Relaxed surfaces of SV7Sc7CaO32 (Cm)

Miller indices refer to the conventional cell with roughly a = 13.6 Å, b = 13.7 Å, c = 9.1 Å, beta = 138.3°. A slab's termination, or an adsorbate's site, needn't be the most stable one. Unless it was free, the lattice is the bulk crystal's, which may come from another functional.

A (010) slab (2 Ca, 64 O, 2 S, 14 Sc and 14 V atoms), relaxed in r2SCAN with the first 40 atoms held:
96
Lattice="9.1261 0 0 0.9841 9.0987 0 0 0 27.9704" pbc="T T F"
S 0.024 0.04 12.303
O 1.489 0.207 12.303
O 5.85 0.574 12.303
Sc 3.487 1.168 12.303
Sc 7.046 2.32 12.303
O 4.756 2.834 12.303
O 8.958 3.239 12.303
V 1.511 3.407 12.303
V 5.01 4.511 12.303
O 6.684 4.486 12.303
O 1.804 5.092 12.303
Ca 8.59 5.746 12.303
Sc 3.061 6.762 12.303
O 9.94 7.679 12.303
O 4.765 7.986 12.303
V 6.496 8.01 12.303
O 8.509 0.686 13.472
O 2.248 2.6 13.616
O 4.333 5.376 13.617
O 7.176 7.23 13.646
O 3.852 0.771 14.325
O 6.862 2.517 14.42
O 2.715 7.167 14.368
O 8.874 5.405 14.543
V 5.558 9.086 15.649
O 6.287 0.065 15.71
O 1.265 0.521 15.715
Sc 8.158 1.088 15.722
Sc 2.529 2.267 15.717
O 9.366 2.842 15.682
O 4.4 3.342 15.681
V 6.104 3.377 15.703
O 2.216 4.614 15.71
O 6.32 5.071 15.705
Sc 4.087 5.638 15.698
Sc 7.584 6.817 15.703
O 5.295 7.391 15.738
V 2.033 7.926 15.716
O 9.455 7.891 15.739
V 0.503 4.537 15.77
O 8.804 5.462 7.55
O 3.722 0.919 7.687
O 6.9 2.494 7.691
O 2.804 7.074 7.699
O 9.412 2.843 8.732
O 2.236 4.567 8.702
V 9.61 4.58 8.703
O 5.334 7.393 8.744
V 4.537 0.021 8.831
O 6.263 0.077 8.786
O 1.213 0.564 8.84
O 6.293 5.084 8.807
O 9.401 7.947 8.795
O 4.403 3.32 8.867
V 6.119 3.366 8.868
V 2.004 7.944 8.864
Sc 8.092 1.176 8.992
Sc 2.555 2.239 8.979
Sc 3.993 5.747 8.99
Sc 7.621 6.758 8.978
O 8.915 5.372 10.05
O 3.834 0.763 10.229
O 6.884 2.536 10.222
O 2.702 7.159 10.245
O 2.258 2.59 10.998
O 4.324 5.388 11.005
O 7.19 7.213 10.97
O 8.506 0.69 11.137
O 3.816 0.855 16.886
O 6.819 2.576 17.018
O 2.805 7.058 16.998
O 8.893 5.329 17.082
O 8.483 0.822 17.804
O 2.057 2.714 17.788
O 7.332 7.218 17.778
O 4.357 5.143 17.886
Sc 7.219 2.091 18.995
O 6.493 4.883 19.037
Sc 8.517 5.752 19.045
Sc 3.021 6.795 19.015
Ca 3.52 1.227 19.134
S 5.051 4.613 19.115
O 9.832 7.382 19.147
O 4.982 3.127 19.196
V 1.393 3.462 19.194
O 4.912 7.74 19.184
V 6.606 7.929 19.174
V 0.994 9.061 19.191
O 5.835 0.564 19.258
O 8.735 3.535 19.303
O 1.694 5.166 19.277
O 2.691 8.929 19.337
O 4.357 5.271 20.22
O 8.358 0.874 20.345
O 7.416 7.05 20.343
O 2.11 2.644 20.408

A (20-1) slab (2 Ca, 64 O, 2 S, 14 Sc and 14 V atoms), relaxed in r2SCAN with the first 40 atoms held:
96
Lattice="9.1492 0 0 -1.0022 9.0942 0 0 0 27.8769" pbc="T T F"
V 0.996 1.112 12.204
O 8.438 1.174 12.192
O 4.443 1.602 12.184
Sc 6.582 2.252 12.205
Ca 3.07 3.427 12.169
O 5.437 4.056 12.233
O 1.105 4.592 12.184
V 8.573 4.554 12.201
V 5.127 5.724 12.219
O 3.436 5.849 12.233
O 8.297 6.231 12.217
Sc 1.517 6.789 12.205
Sc 7.15 7.982 12.224
O 0.242 8.516 12.192
O 5.285 8.929 12.217
V 3.587 9.02 12.201
O 7.913 3.685 13.528
O 5.886 6.57 13.525
O 2.796 8.269 13.528
O 1.66 1.853 13.566
O 6.278 1.909 14.311
O 1.21 6.45 14.311
O 3.292 3.674 14.43
O 7.562 8.441 14.354
O 3.81 1.08 15.61
V 5.531 1.078 15.601
O 8.868 1.439 15.603
Sc 2.053 2.292 15.604
Sc 7.549 3.338 15.597
O 0.656 3.905 15.61
O 5.759 4.459 15.588
V 0.465 5.616 15.601
O 7.929 5.755 15.599
O 3.801 6.213 15.588
Sc 6.035 6.737 15.611
Sc 2.491 7.869 15.597
O 4.852 8.512 15.599
O 0.459 8.972 15.603
S 8.131 9.076 15.557
V 4.049 4.52 15.66
O 3.562 3.976 7.417
O 6.373 2.005 7.559
O 1.295 6.554 7.559
O 7.301 8.15 7.561
O 3.833 1.262 8.616
O 0.834 3.948 8.616
S 4.086 4.561 8.624
O 7.889 5.569 8.642
O 4.671 8.452 8.642
V 5.537 1.109 8.69
O 8.911 1.682 8.661
O 5.592 4.515 8.721
V 0.496 5.626 8.69
O 3.875 6.053 8.721
O 0.695 9.042 8.661
V 8.109 9.052 8.701
Sc 1.978 2.208 8.925
Sc 7.497 3.277 8.921
Sc 6.165 6.882 8.92
Sc 2.436 7.81 8.921
O 3.463 3.865 9.785
O 6.262 1.871 10.068
O 1.173 6.429 10.068
O 7.427 8.29 10.081
O 1.729 1.93 10.851
O 7.884 3.67 10.873
O 5.842 6.521 10.876
O 2.784 8.239 10.873
O 7.488 8.358 16.665
O 6.272 1.917 16.871
O 3.328 3.715 16.944
O 1.219 6.444 16.871
O 1.721 1.921 17.594
O 7.845 3.756 17.62
O 5.74 6.407 17.621
O 2.874 8.209 17.62
Sc 6.642 2.286 18.928
Sc 1.545 6.853 18.928
V 1.057 1.18 19.012
O 8.493 1.272 19.034
O 4.179 1.631 19.005
Sc 3.007 3.357 18.972
O 1.163 4.332 19.005
V 8.618 4.474 19.032
V 5.037 5.623 19.029
Ca 7.115 7.942 19.032
O 0.334 8.582 19.034
V 3.503 9.056 19.032
O 5.234 3.892 19.105
O 3.295 5.629 19.105
O 6.21 0.123 19.19
O -0.558 6.186 19.19
O 1.835 2.049 20.206
O 7.782 3.613 20.191
O 2.739 8.13 20.191
O 5.743 6.411 20.261

A (021) slab (3 Ca, 96 O, 3 S, 21 Sc and 21 V atoms), relaxed in r2SCAN with the first 48 atoms held:
144
Lattice="9.1492 0 0 -0.0257 13.6015 0 0 0 27.6313" pbc="T T F"
Sc 2.522 3.409 12.104
Sc 7.142 6.808 12.057
Sc 2.52 10.21 12.114
Sc 7.063 0.015 12.159
O 6.888 11.531 12.33
O 2.218 5.516 12.443
O 2.195 8.1 12.427
O 6.806 8.865 12.428
O 2.212 12.317 12.449
O 2.25 1.299 12.466
O 6.792 2.066 12.457
O 6.748 4.772 12.5
O 0.15 10.223 12.672
O 4.804 13.594 12.683
O 0.382 3.39 12.755
O 4.807 6.81 12.91
O 8.957 0.005 13.141
O 4.439 10.24 13.054
O 4.377 3.399 13.182
V 6.085 3.411 13.244
V 6.13 10.227 13.18
V 1.493 0.008 13.28
V 1.47 6.808 13.271
O 8.899 6.817 13.269
V 0.426 10.211 14.349
O 2.108 10.194 14.312
V 5.077 0.069 14.376
V 0.529 3.41 14.43
S 5.072 6.766 14.367
O 6.761 13.598 14.437
O 2.226 3.427 14.521
O 6.55 6.813 14.471
O 6.44 10.244 14.847
O 6.333 3.402 14.935
O 1.793 6.81 14.931
O 1.684 0.02 14.991
O 4.503 5.565 15.005
O 4.433 7.885 15.079
O 4.356 1.378 15.179
O 8.909 2.084 15.201
O 8.887 4.739 15.179
O 8.896 8.885 15.2
O 8.915 11.539 15.216
O 4.294 12.442 15.224
Sc 4.092 3.435 15.469
Ca 4.072 10.181 15.477
Sc 8.577 0.008 15.558
Sc 8.582 6.809 15.574
O 1.682 1.949 7.643
O 1.698 4.794 7.641
O 1.677 11.638 7.75
O 6.2 1.369 7.8
O 6.346 8.199 7.843
O 1.689 8.844 7.766
O 6.182 12.226 7.797
O 6.333 5.436 7.853
Sc 2.013 6.787 7.943
Sc 2 0.021 8.004
Sc 6.524 3.411 7.987
Sc 6.539 10.206 8.014
O 4.361 3.432 8.213
O 8.518 3.374 8.347
O 3.98 6.818 8.282
O 9.037 6.823 8.259
O 4.409 10.172 8.301
V 1.099 3.39 8.402
V 1.089 10.229 8.522
O 8.502 10.251 8.504
O 8.913 13.584 8.476
V 5.625 -0.001 8.599
V 5.665 6.817 8.569
O 3.854 0.006 8.692
V 4.474 3.408 9.865
V 0.04 6.88 9.9
V 4.543 10.202 9.947
S 9.123 13.556 9.918
O 6.194 3.381 9.951
O 1.806 6.806 9.962
O 6.301 10.232 10.016
O 1.412 3.398 10.082
O 1.483 13.598 10.06
O 1.3 10.222 10.243
O 5.735 6.826 10.329
O 5.925 13.595 10.285
O 8.538 1.08 10.626
O 8.579 12.357 10.568
O 3.775 2.065 10.675
O 3.798 4.749 10.695
O 8.376 5.641 10.698
O 8.425 8.208 10.65
O 3.797 8.87 10.699
O 3.768 11.54 10.667
Ca 8.247 3.391 10.921
Sc 8.225 10.225 10.924
Sc 3.573 0.014 11.062
Sc 3.57 6.793 11.106
Sc 3.018 0.041 16.57
Sc 7.549 10.217 16.582
Sc 7.523 3.428 16.726
Sc 2.774 6.808 16.813
O 2.792 4.743 16.856
O 7.263 5.519 16.913
O 7.301 8.137 16.895
O 7.334 1.304 16.972
O 2.726 2.045 16.968
O 2.692 8.9 16.972
O 2.663 11.599 17.024
O 7.373 12.317 16.975
O 5.206 3.416 17.306
O 0.644 6.823 17.357
O 0.277 3.434 17.59
O 4.756 6.862 17.612
O 0.819 13.597 17.605
V 2.001 3.427 17.691
V 6.505 6.845 17.672
O 0.157 10.218 17.737
V 1.952 10.239 17.734
O 5.704 10.235 17.707
O 4.798 13.587 17.672
V 6.559 13.597 17.758
V 5.402 3.42 19.035
O 7.106 3.4 19.004
O 2.59 6.841 19.085
V 0.842 6.884 19.121
S 0.99 13.571 19.091
O 2.253 3.46 19.308
O 6.679 6.867 19.309
O 2.474 13.565 19.302
O 6.692 -0.001 19.405
O 2.132 10.232 19.374
V 5.586 10.246 19.434
Sc 4.547 6.846 19.639
Sc 4.559 0.014 19.673
O 0.428 1.131 19.732
O 0.401 12.36 19.68
O 4.827 2.014 19.839
O 4.858 4.836 19.822
Sc 0.017 10.244 19.75
Ca 0.003 3.37 19.871
O 0.264 5.583 19.934
O 0.266 8.274 19.913
O 4.832 8.825 20.02
O 7.209 10.315 19.994
O 4.772 11.642 20.013

A (100) slab (3 Ca, 96 O, 3 S, 21 Sc and 21 V atoms), relaxed in r2SCAN with the first 48 atoms held:
144
Lattice="9.1518 0 0 0 13.6292 0 0 0 27.6046" pbc="T T F"
Sc 3.531 6.815 12.047
Ca 3.497 0 12.091
Sc 8.174 3.419 12.162
Sc 8.174 10.21 12.162
O 3.805 2.24 12.41
O 8.408 5.5 12.435
O 8.408 8.129 12.435
O 3.805 11.389 12.41
O 3.886 4.793 12.451
O 3.886 8.837 12.451
O 8.536 1.17 12.555
O 5.766 6.815 12.584
O 8.536 12.46 12.555
O 5.949 0 12.726
O 1.271 3.436 12.72
O 1.271 10.193 12.72
O 1.738 6.815 13.129
O 1.429 0 13.225
O 6.301 3.38 13.174
V 0.043 6.815 13.201
O 6.301 10.25 13.174
S 9.11 0 13.261
V 4.587 3.468 13.254
V 4.587 10.161 13.254
V 5.556 6.815 14.302
V 5.602 0 14.377
V 1.053 3.414 14.41
O 8.498 3.412 14.443
V 1.053 10.215 14.41
O 8.498 10.217 14.443
O 3.895 0 14.488
O 3.867 6.815 14.459
O 8.786 0 14.7
O 4.326 3.408 14.948
O 9.04 6.815 14.868
O 4.326 10.222 14.948
O 6.259 5.471 15.062
O 6.259 8.158 15.062
O 6.325 1.313 15.197
O 1.735 2.066 15.171
O 1.735 11.563 15.171
O 6.325 12.316 15.197
O 1.827 4.697 15.256
O 1.827 8.932 15.256
Sc 6.626 3.415 15.512
Sc 2.002 6.815 15.461
Sc 6.626 10.215 15.512
Sc 2.099 0 15.558
O 6.661 0 7.622
O 4.292 1.436 7.641
O 4.292 12.193 7.641
Ca 8.592 6.815 7.692
Sc 8.654 0 7.835
O 9.004 1.984 7.782
O 8.967 4.641 7.783
O 8.967 8.988 7.783
O 9.004 11.645 7.782
O 4.408 5.607 7.995
O 4.408 8.022 7.995
Sc 4.113 3.392 8.051
Sc 4.113 10.237 8.051
O 1.639 0 8.241
V 5.061 0 8.192
O 1.71 6.815 8.233
O 6.227 3.387 8.302
O 6.227 10.242 8.302
O 6.461 6.815 8.457
V 0.441 3.355 8.589
O 2.197 3.438 8.585
S 4.985 6.815 8.614
O 2.197 10.191 8.585
V 0.441 10.275 8.589
V 1.481 6.815 9.849
V 1.417 0 9.868
O 5.207 0 9.921
O 8.773 0 9.876
O 4.384 3.366 10.041
V 6.134 3.385 9.959
O 8.899 6.815 9.979
V 6.134 10.244 9.959
O 4.384 10.263 10.041
O 4.793 6.815 10.098
O 0.202 3.405 10.333
O 0.202 10.224 10.333
O 2.145 1.348 10.608
O 2.145 12.281 10.608
O 6.814 4.751 10.678
O 2.261 5.499 10.661
O 2.261 8.13 10.661
O 6.814 8.878 10.678
O 6.938 2.102 10.773
O 6.938 11.527 10.773
Sc 2.436 3.42 10.948
Sc 2.436 10.21 10.948
Sc 7.012 0 10.972
Sc 7.132 6.815 11.004
Sc 7.657 0 16.523
Ca 7.672 6.815 16.614
Sc 3.204 3.402 16.664
Sc 3.204 10.227 16.664
O 7.949 1.99 16.943
O 7.848 4.58 16.915
O 7.848 9.05 16.915
O 7.949 11.639 16.943
O 3.344 1.324 16.966
O 3.458 5.644 17.033
O 3.458 7.986 17.033
O 3.344 12.305 16.966
O 0.761 0 17.285
O 5.362 3.4 17.365
O 0.934 6.815 17.449
O 5.362 10.229 17.365
O 5.87 0 17.64
O 1.289 3.427 17.608
O 5.526 6.815 17.588
O 1.289 10.203 17.608
V 4.115 0 17.723
V 8.677 3.334 17.681
S 4.028 6.815 17.73
V 8.677 10.296 17.681
V 0.641 0 19.039
O 3.466 3.424 19.135
V 5.188 3.415 19.091
V 0.609 6.815 19.124
O 7.99 6.815 19.149
O 3.466 10.206 19.135
V 5.188 10.214 19.091
O 3.8 6.815 19.168
O 8.088 0 19.277
O 8.542 3.367 19.334
O 8.542 10.262 19.334
O 3.987 0 19.362
Sc 6.137 0 19.645
Sc 1.498 3.418 19.619
Sc 6.093 6.815 19.61
Sc 1.498 10.211 19.619
O 1.302 1.381 19.769
O 5.81 2.03 19.845
O 5.768 4.836 19.843
O 5.768 8.793 19.843
O 5.81 11.6 19.845
O 1.302 12.248 19.769
O 1.2 5.42 19.903
O 1.2 8.209 19.903
